Relaxed surfaces of WAlGe (P3212)

Miller indices refer to the conventional cell with roughly a = 4.8 Å, c = 6.7 Å. A slab's termination, or an adsorbate's site, needn't be the most stable one. Unless it was free, the lattice is the bulk crystal's, which may come from another functional.

A (2-1-11) slab (12 Al, 12 Ge and 12 W atoms), relaxed in RPBE with the first 18 atoms held:
36
Lattice="8.3353 0 0 4.0536 7.2833 0 0 0 22.4799" pbc="T T F"
W 1.531 1.696 9.682
Ge 8.45 4.118 9.664
Al 6.996 6.56 9.707
W 6.576 2.274 10.093
Ge 5.138 4.72 10.093
Al 12.073 7.103 10.093
Ge 4.054 1.533 10.522
Al 2.626 3.991 10.479
W 9.534 6.401 10.504
Ge 1.542 0.057 11.958
Al 8.424 2.499 12.001
W 7.012 4.918 11.976
Ge 6.565 0.659 12.387
Al 5.165 3.042 12.387
W 3.722 5.496 12.387
W 2.626 2.34 12.798
Ge 9.534 4.755 12.816
Al 8.107 7.214 12.773
Ge 3.004 0.927 7.33
Al 9.731 3.39 7.464
W 8.402 5.805 7.646
Ge 8.171 1.291 7.69
Al 6.549 3.882 7.66
Ge 11.052 5.557 7.914
W 5.255 6.3 7.886
Al 5.547 0.772 8.14
W 4.019 3.162 8.345
W 8.471 0.879 14.135
Al 5.534 5.665 14.34
W 5.128 1.325 14.594
Ge 7.012 3.182 14.566
Ge 3.805 3.625 14.79
W 8.084 5.617 14.834
Al 10.665 6.302 14.82
Al 9.547 3.282 15.016
Ge 2.582 0.679 15.15

A (2-1-11) slab with C added as an adsorbate (12 Al, 1 C, 12 Ge and 12 W atoms), relaxed in RPBE with the first 18 atoms held:
37
Lattice="8.3353 0 0 4.0536 7.2833 0 0 0 22.4799" pbc="T T F"
Ge 3.004 0.927 6.08
Al 9.731 3.39 6.214
Ge 8.171 1.291 6.44
Al 6.549 3.882 6.41
W 8.402 5.805 6.396
W 5.255 6.3 6.636
Ge 11.052 5.557 6.664
Al 5.547 0.772 6.89
W 4.019 3.162 7.095
W 1.531 1.696 8.432
Ge 8.45 4.118 8.414
Al 6.996 6.56 8.457
W 6.576 2.274 8.843
Ge 5.138 4.72 8.843
Al 12.073 7.103 8.843
Al 2.626 3.991 9.229
Ge 4.054 1.533 9.272
W 9.534 6.401 9.254
Ge 1.519 0.059 10.73
Al 8.351 2.521 10.819
W 7.05 5.013 10.984
Ge 6.58 0.612 11.127
Al 5.172 3.049 11.22
W 3.751 5.487 11.201
Al 4.051 0.089 11.394
W 2.585 2.362 11.51
Ge 9.627 4.755 11.469
W 8.332 0.851 13.097
Al 5.388 5.707 13.232
Ge 6.89 3.286 13.308
W 7.97 5.622 13.374
W 5.138 1.249 13.457
Al 10.631 6.045 13.614
Al 9.473 3.273 13.728
Ge 3.738 3.56 13.663
Ge 2.553 0.708 13.858
C 6.847 0.723 14.366

A (2-1-11) slab with C added as an adsorbate (12 Al, 1 C, 12 Ge and 12 W atoms), relaxed in RPBE with the first 18 atoms held:
37
Lattice="8.3353 0 0 4.0536 7.2833 0 0 0 22.4799" pbc="T T F"
Ge 3.004 0.927 6.08
Al 9.731 3.39 6.214
Ge 8.171 1.291 6.44
Al 6.549 3.882 6.41
W 8.402 5.805 6.396
W 5.255 6.3 6.636
Ge 11.052 5.557 6.664
Al 5.547 0.772 6.89
W 4.019 3.162 7.095
W 1.531 1.696 8.432
Ge 8.45 4.118 8.414
Al 6.996 6.56 8.457
W 6.576 2.274 8.843
Ge 5.138 4.72 8.843
Al 12.073 7.103 8.843
Al 2.626 3.991 9.229
Ge 4.054 1.533 9.272
W 9.534 6.401 9.254
Ge 1.502 0.106 10.738
W 7.018 4.914 10.768
Al 8.385 2.505 10.863
Ge 6.493 0.676 11.05
W 3.738 5.566 11.116
Al 5.112 3.113 11.247
Al 8.034 7.251 11.398
Ge 9.579 4.791 11.512
W 2.632 2.35 11.568
W 7.985 0.559 13.123
Al 5.633 5.619 13.082
Ge 6.91 3.264 13.252
W 5.122 1.222 13.357
Al 11.123 5.236 13.585
W 8.398 5.79 13.623
Al 9.411 3.058 13.709
Ge 2.465 0.692 13.854
C 10.273 6.955 13.967
Ge 3.717 3.085 14.356

A (2-1-11) slab with O added as an adsorbate (12 Al, 12 Ge, 1 O and 12 W atoms), relaxed in RPBE with the first 18 atoms held:
37
Lattice="8.3353 0 0 4.0536 7.2833 0 0 0 22.4799" pbc="T T F"
Ge 3.004 0.927 6.08
Al 9.731 3.39 6.214
Ge 8.171 1.291 6.44
Al 6.549 3.882 6.41
W 8.402 5.805 6.396
W 5.255 6.3 6.636
Ge 11.052 5.557 6.664
Al 5.547 0.772 6.89
W 4.019 3.162 7.095
W 1.531 1.696 8.432
Ge 8.45 4.118 8.414
Al 6.996 6.56 8.457
W 6.576 2.274 8.843
Ge 5.138 4.72 8.843
Al 12.073 7.103 8.843
Al 2.626 3.991 9.229
Ge 4.054 1.533 9.272
W 9.534 6.401 9.254
Ge 1.57 0.033 10.683
W 7.043 4.892 10.678
Al 8.386 2.507 10.79
Ge 6.531 0.631 11.146
Al 5.191 3.052 11.234
W 3.751 5.523 11.239
W 2.614 2.297 11.533
Al 8.08 7.186 11.539
Ge 9.575 4.763 11.578
W 8.518 0.832 12.855
Al 5.655 5.687 13.066
Ge 7.037 3.168 13.247
W 5.103 1.382 13.343
Ge 3.77 3.684 13.551
Al 10.665 6.324 13.58
Al 9.575 3.226 13.763
Ge 2.605 0.777 13.942
W 8.105 5.558 14.019
O 8.003 5.533 15.741

A (2-1-11) slab with O added as an adsorbate (12 Al, 12 Ge, 1 O and 12 W atoms), relaxed in RPBE with the first 18 atoms held:
37
Lattice="8.3353 0 0 4.0536 7.2833 0 0 0 22.4799" pbc="T T F"
Ge 3.004 0.927 6.08
Al 9.731 3.39 6.214
Ge 8.171 1.291 6.44
Al 6.549 3.882 6.41
W 8.402 5.805 6.396
W 5.255 6.3 6.636
Ge 11.052 5.557 6.664
Al 5.547 0.772 6.89
W 4.019 3.162 7.095
W 1.531 1.696 8.432
Ge 8.45 4.118 8.414
Al 6.996 6.56 8.457
W 6.576 2.274 8.843
Ge 5.138 4.72 8.843
Al 12.073 7.103 8.843
Al 2.626 3.991 9.229
Ge 4.054 1.533 9.272
W 9.534 6.401 9.254
Ge 1.498 0.09 10.764
Al 8.348 2.534 10.834
W 6.995 5.009 10.983
Ge 6.583 0.591 11.136
Al 5.24 2.981 11.205
W 3.766 5.46 11.196
Al 4.041 0.063 11.406
W 2.592 2.383 11.502
Ge 9.606 4.815 11.455
W 8.38 0.868 12.976
Al 5.386 5.752 13.246
W 5.212 1.258 13.355
W 7.992 5.597 13.408
Ge 7.01 3.164 13.458
Ge 3.924 3.533 13.471
Al 10.639 6.231 13.698
Ge 2.619 0.683 13.837
Al 9.599 3.181 13.79
O 9.696 4.849 14.569

A (2-1-11) slab with O added as an adsorbate (12 Al, 12 Ge, 1 O and 12 W atoms), relaxed in RPBE with the first 18 atoms held:
37
Lattice="8.3353 0 0 4.0536 7.2833 0 0 0 22.4799" pbc="T T F"
Ge 3.004 0.927 6.08
Al 9.731 3.39 6.214
Ge 8.171 1.291 6.44
Al 6.549 3.882 6.41
W 8.402 5.805 6.396
W 5.255 6.3 6.636
Ge 11.052 5.557 6.664
Al 5.547 0.772 6.89
W 4.019 3.162 7.095
W 1.531 1.696 8.432
Ge 8.45 4.118 8.414
Al 6.996 6.56 8.457
W 6.576 2.274 8.843
Ge 5.138 4.72 8.843
Al 12.073 7.103 8.843
Al 2.626 3.991 9.229
Ge 4.054 1.533 9.272
W 9.534 6.401 9.254
Ge 1.498 0.082 10.778
Al 8.359 2.532 10.789
Ge 6.566 0.608 11.133
W 6.978 4.988 11.074
Al 5.175 3.011 11.212
W 3.799 5.442 11.218
Al 4.028 0.042 11.397
W 2.596 2.392 11.464
Ge 9.624 4.796 11.488
W 8.412 0.879 12.952
Ge 6.993 3.05 13.19
W 5.07 1.266 13.358
W 7.92 5.623 13.522
Al 5.19 5.815 13.481
Ge 3.756 3.59 13.611
Al 10.628 6.271 13.603
Al 9.52 3.361 13.713
Ge 2.515 0.972 13.857
O 6.511 5.519 14.75

A (2-1-11) slab (12 Al, 12 Ge and 12 W atoms), relaxed in RPBE with the first 18 atoms held:
36
Lattice="8.3353 0 0 4.0536 7.2833 0 0 0 22.4799" pbc="T T F"
Ge 3.004 0.927 6.08
Al 9.731 3.39 6.214
Ge 8.171 1.291 6.44
Al 6.549 3.882 6.41
W 8.402 5.805 6.396
W 5.255 6.3 6.636
Ge 11.052 5.557 6.664
Al 5.547 0.772 6.89
W 4.019 3.162 7.095
W 1.531 1.696 8.432
Ge 8.45 4.118 8.414
Al 6.996 6.56 8.457
W 6.576 2.274 8.843
Ge 5.138 4.72 8.843
Al 12.073 7.103 8.843
Al 2.626 3.991 9.229
Ge 4.054 1.533 9.272
W 9.534 6.401 9.254
Ge 1.511 0.069 10.748
Al 8.346 2.522 10.823
W 7.017 5.007 11.021
Ge 6.555 0.623 11.135
W 3.767 5.482 11.197
Al 5.191 3.03 11.262
Al 4.047 0.059 11.394
W 2.585 2.352 11.491
Ge 9.638 4.777 11.495
W 8.411 0.839 12.926
Al 5.338 5.677 13.315
W 5.109 1.266 13.364
Ge 6.952 3.117 13.45
W 7.935 5.569 13.372
Ge 3.744 3.54 13.626
Al 10.616 6.232 13.574
Al 9.508 3.261 13.696
Ge 2.554 0.691 13.859

A (11-21) slab (12 Al, 12 Ge and 12 W atoms), relaxed in RPBE:
36
Lattice="8.3353 0 0 -4.0536 7.2833 0 0 0 22.3795" pbc="T T F"
Ge 2.825 2.312 7.419
Al 4.264 4.642 7.404
Al 5.55 2.055 7.561
Ge -0.048 6.597 7.672
Al 0.195 2.316 7.78
Ge 3.039 7.021 7.811
W -2.662 7.156 7.828
W -1.461 4.393 7.938
W 1.618 4.663 8.141
Al 2.935 0.745 9.761
W 4.301 3.1 9.821
W 5.504 0.267 9.918
Ge -2.647 5.449 9.893
Ge -1.409 2.639 9.991
W 0.292 0.546 10.144
Al -0.038 5.083 10.139
Ge 1.637 3.021 10.265
Al 3.055 5.445 10.28
Ge 4.298 1.457 12.115
Al 5.726 3.874 12.099
Al 6.914 0.996 12.241
W -1.264 6.361 12.236
Ge 1.392 5.892 12.388
W 0.011 3.496 12.461
Ge 4.45 6.178 12.487
Al 1.678 1.484 12.619
W 3.071 3.823 12.559
W 5.742 2.239 14.238
W 2.95 6.7 14.442
Ge -1.224 4.627 14.569
W -2.387 6.994 14.552
Al 0.33 7.137 14.599
Ge -0.093 1.724 14.707
Al 1.551 4.406 14.819
Ge 3.101 2.149 14.961
Al 4.437 4.54 14.975

A (11-21) slab with C added as an adsorbate (12 Al, 1 C, 12 Ge and 12 W atoms), relaxed in RPBE with the first 18 atoms held:
37
Lattice="8.3353 0 0 -4.0536 7.2833 0 0 0 22.3795" pbc="T T F"
Ge 2.825 2.312 6.169
Al 4.264 4.642 6.154
Al 5.55 2.055 6.311
Ge -0.048 6.597 6.422
Al 0.195 2.316 6.53
Ge 3.039 7.021 6.561
W -2.662 7.156 6.578
W -1.461 4.393 6.688
W 1.618 4.663 6.891
Al 2.935 0.745 8.511
W 4.301 3.1 8.571
Ge -2.647 5.449 8.643
W 5.504 0.267 8.668
Ge -1.409 2.639 8.741
W 0.292 0.546 8.894
Al -0.038 5.083 8.889
Ge 1.637 3.021 9.015
Al 3.055 5.445 9.03
Al 5.721 3.887 10.838
Ge 4.296 1.452 10.87
Al 6.912 0.982 10.989
W -1.245 6.365 10.964
W -0.012 3.462 11.147
Ge 1.367 5.841 11.114
W 3.097 3.834 11.35
Ge 4.475 6.194 11.269
Al 1.675 1.475 11.363
W 5.746 2.232 12.976
Ge -1.216 4.617 13.282
W 3.003 6.602 13.298
Ge -0.101 1.804 13.395
W -2.356 7.016 13.401
Al 0.362 7.107 13.379
Al 1.453 4.304 13.504
Ge 3.07 2.073 13.74
Al 4.427 4.323 13.839
C 4.471 6.216 14.522

A (11-21) slab with C added as an adsorbate (12 Al, 1 C, 12 Ge and 12 W atoms), relaxed in RPBE with the first 18 atoms held:
37
Lattice="8.3353 0 0 -4.0536 7.2833 0 0 0 22.3795" pbc="T T F"
Ge 2.825 2.312 6.169
Al 4.264 4.642 6.154
Al 5.55 2.055 6.311
Ge -0.048 6.597 6.422
Al 0.195 2.316 6.53
Ge 3.039 7.021 6.561
W -2.662 7.156 6.578
W -1.461 4.393 6.688
W 1.618 4.663 6.891
Al 2.935 0.745 8.511
W 4.301 3.1 8.571
Ge -2.647 5.449 8.643
W 5.504 0.267 8.668
Ge -1.409 2.639 8.741
W 0.292 0.546 8.894
Al -0.038 5.083 8.889
Ge 1.637 3.021 9.015
Al 3.055 5.445 9.03
Al 5.733 3.895 10.801
Ge 4.298 1.449 10.869
Al 6.935 0.987 11.024
W -1.252 6.368 10.989
Ge 1.391 5.865 11.15
W -0.015 3.472 11.179
Ge 4.484 6.17 11.228
W 3.093 3.811 11.309
Al 1.659 1.467 11.362
W 5.745 2.267 13.059
W 2.956 6.58 13.239
Ge -1.201 4.626 13.282
W -2.383 6.969 13.321
Al 0.303 7.048 13.426
Ge -0.028 1.725 13.643
Al 1.526 4.295 13.556
Ge 3.077 2.121 13.723
Al 4.452 4.492 13.79
C 6.187 0.765 14.264

A (11-21) slab with O added as an adsorbate (12 Al, 12 Ge, 1 O and 12 W atoms), relaxed in RPBE with the first 18 atoms held:
37
Lattice="8.3353 0 0 -4.0536 7.2833 0 0 0 22.3795" pbc="T T F"
Ge 2.825 2.312 6.169
Al 4.264 4.642 6.154
Al 5.55 2.055 6.311
Ge -0.048 6.597 6.422
Al 0.195 2.316 6.53
Ge 3.039 7.021 6.561
W -2.662 7.156 6.578
W -1.461 4.393 6.688
W 1.618 4.663 6.891
Al 2.935 0.745 8.511
W 4.301 3.1 8.571
Ge -2.647 5.449 8.643
W 5.504 0.267 8.668
Ge -1.409 2.639 8.741
W 0.292 0.546 8.894
Al -0.038 5.083 8.889
Ge 1.637 3.021 9.015
Al 3.055 5.445 9.03
Ge 4.295 1.467 10.849
Al 5.731 3.882 10.835
Al 6.913 0.989 10.988
W -1.263 6.373 10.984
Ge 1.396 5.89 11.125
W 0.003 3.482 11.203
Ge 4.456 6.19 11.237
Al 1.678 1.482 11.358
W 3.096 3.829 11.356
W 5.737 2.222 12.969
W 2.951 6.682 13.224
Ge -1.232 4.619 13.298
W -2.388 6.997 13.349
Al 0.337 7.139 13.296
Ge -0.091 1.782 13.423
Al 1.468 4.358 13.522
Ge 3.052 2.073 13.733
Al 4.391 4.312 13.777
O 4.463 5.986 14.492

A (11-21) slab with O added as an adsorbate (12 Al, 12 Ge, 1 O and 12 W atoms), relaxed in RPBE with the first 18 atoms held:
37
Lattice="8.3353 0 0 -4.0536 7.2833 0 0 0 22.3795" pbc="T T F"
Ge 2.825 2.312 6.169
Al 4.264 4.642 6.154
Al 5.55 2.055 6.311
Ge -0.048 6.597 6.422
Al 0.195 2.316 6.53
Ge 3.039 7.021 6.561
W -2.662 7.156 6.578
W -1.461 4.393 6.688
W 1.618 4.663 6.891
Al 2.935 0.745 8.511
W 4.301 3.1 8.571
Ge -2.647 5.449 8.643
W 5.504 0.267 8.668
Ge -1.409 2.639 8.741
W 0.292 0.546 8.894
Al -0.038 5.083 8.889
Ge 1.637 3.021 9.015
Al 3.055 5.445 9.03
Ge 4.279 1.473 10.843
Al 5.716 3.905 10.843
W -1.228 6.37 10.823
Al 6.915 0.988 10.998
Ge 1.397 5.916 11.124
W 0.017 3.491 11.209
W 3.034 3.829 11.321
Ge 4.529 6.206 11.319
Al 1.671 1.421 11.445
W 5.693 2.261 12.974
Ge -1.242 4.731 13.224
W 2.911 6.748 13.206
Al 0.232 7.191 13.215
Ge -0.139 1.826 13.473
Al 1.487 4.459 13.589
Ge 3.096 2.271 13.721
Al 4.388 4.572 13.739
W -2.511 7.041 13.837
O -2.344 7.057 15.556
